Relaxed structures from a DFT study of BH2F adsorbed on Mo(321)

They can include metastable forms and reference structures, such as a clean host or a free molecule. Learned potentials proposed many of the starting structures, and made any amorphous part.

A slab (BFH2Mo66), relaxed in rev-vdW-DF2 with the first 30 atoms held:
70
Lattice="9.9571 0 0 -1.9914 11.1768 0 0 0 22.5" pbc="T T F"
Mo 0 0 6
Mo 7.966 1.863 6
Mo 5.974 3.726 6
Mo 3.983 5.588 6
Mo 1.991 7.451 6
Mo 0 9.314 6
Mo 2.987 0.532 6.841
Mo 0.996 2.395 6.841
Mo 8.961 4.258 6.841
Mo 6.97 6.121 6.841
Mo 4.978 7.983 6.841
Mo 2.987 9.846 6.841
Mo 5.974 1.065 7.683
Mo 3.983 2.927 7.683
Mo 1.991 4.79 7.683
Mo 0 6.653 7.683
Mo 7.966 8.516 7.683
Mo 5.974 10.379 7.683
Mo 8.961 1.597 8.525
Mo 6.97 3.46 8.525
Mo 4.978 5.322 8.525
Mo 2.987 7.185 8.525
Mo 0.996 9.048 8.525
Mo -0.996 10.911 8.525
Mo 3.983 0.266 9.366
Mo 1.991 2.129 9.366
Mo 0 3.992 9.366
Mo 7.966 5.854 9.366
Mo 5.974 7.717 9.366
Mo 3.983 9.58 9.366
Mo 6.993 0.792 10.211
Mo 4.994 2.652 10.214
Mo 3.005 4.516 10.223
Mo 1.014 6.379 10.227
Mo -0.977 8.237 10.197
Mo 6.995 10.102 10.22
Mo 0.041 1.308 11.067
Mo 8.002 3.168 11.067
Mo 6.013 5.028 11.067
Mo 4.021 6.897 11.07
Mo 2.034 8.753 11.052
Mo 0.047 10.614 11.086
Mo 3.026 1.833 11.908
Mo 1.032 3.692 11.911
Mo -0.953 5.563 11.916
Mo 7.002 7.428 11.904
Mo 5.032 9.308 11.889
Mo 3.028 11.145 11.915
Mo 7.984 0.525 12.778
Mo 6.006 2.379 12.761
Mo 4.009 4.243 12.781
Mo 2.015 6.097 12.804
Mo 0.021 7.97 12.776
Mo 7.974 9.835 12.757
Mo 0.951 1.083 13.492
Mo 8.931 2.952 13.492
Mo 6.954 4.796 13.494
Mo 4.972 6.65 13.469
Mo 2.992 8.495 13.519
Mo 0.959 10.436 13.524
Mo 3.957 1.57 14.226
Mo 1.966 3.415 14.237
Mo 7.86 7.162 14.213
Mo 5.959 9.047 14.22
Mo 3.979 10.909 14.225
Mo 0.046 5.272 14.262
H 0.219 8.587 14.542
B 1.271 7.584 14.735
H 2.287 8.276 15.238
F 0.788 6.875 15.89

A slab (BFH2Mo66), relaxed in rev-vdW-DF2 with the first 30 atoms held:
70
Lattice="9.9571 0 0 -1.9914 11.1768 0 0 0 22.5" pbc="T T F"
Mo 0 0 6
Mo 7.966 1.863 6
Mo 5.974 3.726 6
Mo 3.983 5.588 6
Mo 1.991 7.451 6
Mo 0 9.314 6
Mo 2.987 0.532 6.841
Mo 0.996 2.395 6.841
Mo 8.961 4.258 6.841
Mo 6.97 6.121 6.841
Mo 4.978 7.983 6.841
Mo 2.987 9.846 6.841
Mo 5.974 1.065 7.683
Mo 3.983 2.927 7.683
Mo 1.991 4.79 7.683
Mo 0 6.653 7.683
Mo 7.966 8.516 7.683
Mo 5.974 10.379 7.683
Mo 8.961 1.597 8.525
Mo 6.97 3.46 8.525
Mo 4.978 5.322 8.525
Mo 2.987 7.185 8.525
Mo 0.996 9.048 8.525
Mo -0.996 10.911 8.525
Mo 3.983 0.266 9.366
Mo 1.991 2.129 9.366
Mo 0 3.992 9.366
Mo 7.966 5.854 9.366
Mo 5.974 7.717 9.366
Mo 3.983 9.58 9.366
Mo 6.996 0.79 10.219
Mo 4.999 2.653 10.224
Mo 3.01 4.515 10.218
Mo 1.018 6.374 10.216
Mo -0.973 8.242 10.206
Mo 6.994 10.108 10.217
Mo 7.997 3.159 11.047
Mo 0.038 1.315 11.078
Mo 6.019 5.026 11.079
Mo 4.026 6.887 11.073
Mo 2.032 8.752 11.066
Mo 0.045 10.623 11.062
Mo 3.027 1.853 11.918
Mo 1.03 3.721 11.924
Mo -0.977 5.562 11.892
Mo 7.01 7.436 11.898
Mo 5.017 9.288 11.898
Mo 3.028 11.149 11.901
Mo 7.997 0.51 12.77
Mo 6.01 2.372 12.765
Mo 4.019 4.231 12.789
Mo 2.029 6.093 12.773
Mo 0.032 7.968 12.756
Mo 7.998 9.832 12.768
Mo 1.002 1.052 13.467
Mo 8.972 2.923 13.532
Mo 6.956 4.829 13.463
Mo 4.947 6.681 13.487
Mo 2.951 8.525 13.484
Mo 0.972 10.387 13.482
Mo 4 1.551 14.226
Mo 7.946 7.208 14.237
Mo 5.957 9.01 14.217
Mo 3.966 10.874 14.218
Mo 1.993 3.403 14.269
Mo -0.055 5.429 14.264
H 8.866 2.735 15.511
B -0.096 3.543 15.581
H -0.461 4.698 16.032
F 0.973 3.045 16.387

A slab (BFH2Mo66), relaxed in rev-vdW-DF2 with the first 30 atoms held:
70
Lattice="9.9571 0 0 -1.9914 11.1768 0 0 0 22.5" pbc="T T F"
Mo 0 0 6
Mo 7.966 1.863 6
Mo 5.974 3.726 6
Mo 3.983 5.588 6
Mo 1.991 7.451 6
Mo 0 9.314 6
Mo 2.987 0.532 6.841
Mo 0.996 2.395 6.841
Mo 8.961 4.258 6.841
Mo 6.97 6.121 6.841
Mo 4.978 7.983 6.841
Mo 2.987 9.846 6.841
Mo 5.974 1.065 7.683
Mo 3.983 2.927 7.683
Mo 1.991 4.79 7.683
Mo 0 6.653 7.683
Mo 7.966 8.516 7.683
Mo 5.974 10.379 7.683
Mo 8.961 1.597 8.525
Mo 6.97 3.46 8.525
Mo 4.978 5.322 8.525
Mo 2.987 7.185 8.525
Mo 0.996 9.048 8.525
Mo -0.996 10.911 8.525
Mo 3.983 0.266 9.366
Mo 1.991 2.129 9.366
Mo 0 3.992 9.366
Mo 7.966 5.854 9.366
Mo 5.974 7.717 9.366
Mo 3.983 9.58 9.366
Mo 6.99 0.786 10.213
Mo 5.002 2.652 10.218
Mo 3.011 4.514 10.217
Mo 1.016 6.374 10.211
Mo -0.975 8.239 10.223
Mo 6.991 10.104 10.213
Mo 0.04 1.305 11.071
Mo 8.008 3.168 11.068
Mo 6.013 5.04 11.08
Mo 4.017 6.899 11.064
Mo 2.022 8.756 11.051
Mo 0.044 10.618 11.075
Mo 3.031 1.834 11.903
Mo 1.039 3.691 11.908
Mo -0.955 5.564 11.903
Mo 7.023 7.428 11.905
Mo 5.019 9.272 11.917
Mo 3.028 11.147 11.911
Mo 2.007 6.109 12.734
Mo 7.999 0.512 12.761
Mo 6.011 2.379 12.77
Mo 4.012 4.225 12.769
Mo 0.021 7.979 12.76
Mo 7.987 9.834 12.781
Mo 0.969 1.093 13.492
Mo 8.941 2.951 13.492
Mo 6.958 4.787 13.49
Mo 2.952 8.552 13.547
Mo 0.959 10.409 13.496
Mo 4.944 6.612 13.553
Mo 3.97 1.57 14.223
Mo 1.996 3.42 14.229
Mo -0.007 5.296 14.218
Mo 7.947 7.173 14.212
Mo 5.969 9.055 14.22
Mo 3.975 10.916 14.232
B 3.056 6.694 14.981
H 4.327 6.485 15.309
H 2.75 7.947 15.313
F 2.333 5.896 15.894

A slab (BFH2Mo66), relaxed in rev-vdW-DF2 with the first 30 atoms held:
70
Lattice="9.9571 0 0 -1.9914 11.1768 0 0 0 22.5" pbc="T T F"
Mo 0 0 6
Mo 7.966 1.863 6
Mo 5.974 3.726 6
Mo 3.983 5.588 6
Mo 1.991 7.451 6
Mo 0 9.314 6
Mo 2.987 0.532 6.841
Mo 0.996 2.395 6.841
Mo 8.961 4.258 6.841
Mo 6.97 6.121 6.841
Mo 4.978 7.983 6.841
Mo 2.987 9.846 6.841
Mo 5.974 1.065 7.683
Mo 3.983 2.927 7.683
Mo 1.991 4.79 7.683
Mo 0 6.653 7.683
Mo 7.966 8.516 7.683
Mo 5.974 10.379 7.683
Mo 8.961 1.597 8.525
Mo 6.97 3.46 8.525
Mo 4.978 5.322 8.525
Mo 2.987 7.185 8.525
Mo 0.996 9.048 8.525
Mo -0.996 10.911 8.525
Mo 3.983 0.266 9.366
Mo 1.991 2.129 9.366
Mo 0 3.992 9.366
Mo 7.966 5.854 9.366
Mo 5.974 7.717 9.366
Mo 3.983 9.58 9.366
Mo 6.995 0.791 10.22
Mo 5.001 2.651 10.223
Mo 3.009 4.513 10.219
Mo 1.02 6.375 10.214
Mo -0.973 8.243 10.208
Mo 6.994 10.106 10.217
Mo 0.04 1.312 11.076
Mo 7.999 3.164 11.052
Mo 6.02 5.026 11.08
Mo 4.024 6.888 11.071
Mo 2.033 8.751 11.066
Mo 0.044 10.624 11.062
Mo 3.031 1.851 11.917
Mo 1.024 3.716 11.914
Mo -0.969 5.569 11.896
Mo 7.009 7.436 11.9
Mo 5.015 9.287 11.9
Mo 3.028 11.15 11.902
Mo 7.994 0.518 12.765
Mo 6.011 2.374 12.772
Mo 4.03 4.238 12.78
Mo 2.021 6.083 12.774
Mo 0.033 7.966 12.756
Mo 7.996 9.831 12.769
Mo 0.999 1.04 13.472
Mo 8.972 2.928 13.532
Mo 6.958 4.827 13.475
Mo 4.946 6.677 13.488
Mo 2.952 8.522 13.482
Mo 0.972 10.385 13.479
Mo 3.984 1.561 14.232
Mo 7.938 7.207 14.224
Mo 5.945 9.014 14.217
Mo 3.968 10.879 14.217
Mo 1.965 3.378 14.273
Mo -0.026 5.405 14.25
H 9.012 2.626 15.524
B 0.024 3.46 15.604
H 1.117 2.943 16.036
F -0.348 4.584 16.428

A slab (BFH2Mo66), relaxed in rev-vdW-DF2 with the first 30 atoms held:
70
Lattice="9.9571 0 0 -1.9914 11.1768 0 0 0 22.5" pbc="T T F"
Mo 0 0 6
Mo 7.966 1.863 6
Mo 5.974 3.726 6
Mo 3.983 5.588 6
Mo 1.991 7.451 6
Mo 0 9.314 6
Mo 2.987 0.532 6.841
Mo 0.996 2.395 6.841
Mo 8.961 4.258 6.841
Mo 6.97 6.121 6.841
Mo 4.978 7.983 6.841
Mo 2.987 9.846 6.841
Mo 5.974 1.065 7.683
Mo 3.983 2.927 7.683
Mo 1.991 4.79 7.683
Mo 0 6.653 7.683
Mo 7.966 8.516 7.683
Mo 5.974 10.379 7.683
Mo 8.961 1.597 8.525
Mo 6.97 3.46 8.525
Mo 4.978 5.322 8.525
Mo 2.987 7.185 8.525
Mo 0.996 9.048 8.525
Mo -0.996 10.911 8.525
Mo 3.983 0.266 9.366
Mo 1.991 2.129 9.366
Mo 0 3.992 9.366
Mo 7.966 5.854 9.366
Mo 5.974 7.717 9.366
Mo 3.983 9.58 9.366
Mo 6.991 0.793 10.217
Mo 5.004 2.648 10.217
Mo 3.006 4.516 10.212
Mo 1.013 6.373 10.199
Mo -0.976 8.246 10.217
Mo 6.99 10.102 10.22
Mo 0.04 1.309 11.076
Mo 8.012 3.171 11.077
Mo 6.019 5.027 11.065
Mo 4.024 6.903 11.079
Mo 2.03 8.746 11.058
Mo 0.039 10.625 11.068
Mo 3.03 1.839 11.905
Mo 1.034 3.699 11.916
Mo -0.954 5.569 11.892
Mo 6.993 7.427 11.91
Mo 5.02 9.297 11.91
Mo 3.027 11.134 11.915
Mo -0.016 7.986 12.709
Mo 7.996 0.533 12.778
Mo 6.002 2.375 12.774
Mo 4.021 4.234 12.759
Mo 2.019 6.117 12.768
Mo 7.975 9.841 12.775
Mo 0.98 1.09 13.492
Mo 8.929 2.956 13.495
Mo 6.98 4.796 13.488
Mo 4.976 6.655 13.484
Mo 0.948 10.41 13.475
Mo 2.9 8.474 13.569
Mo 3.972 1.577 14.227
Mo 2.006 3.429 14.23
Mo 7.943 7.184 14.212
Mo 5.953 9.033 14.225
Mo 3.964 10.89 14.218
Mo 0.085 5.394 14.262
B 2.005 6.734 15.1
H 2.135 8.049 15.256
H 0.76 6.636 15.564
F 2.864 6.086 15.985
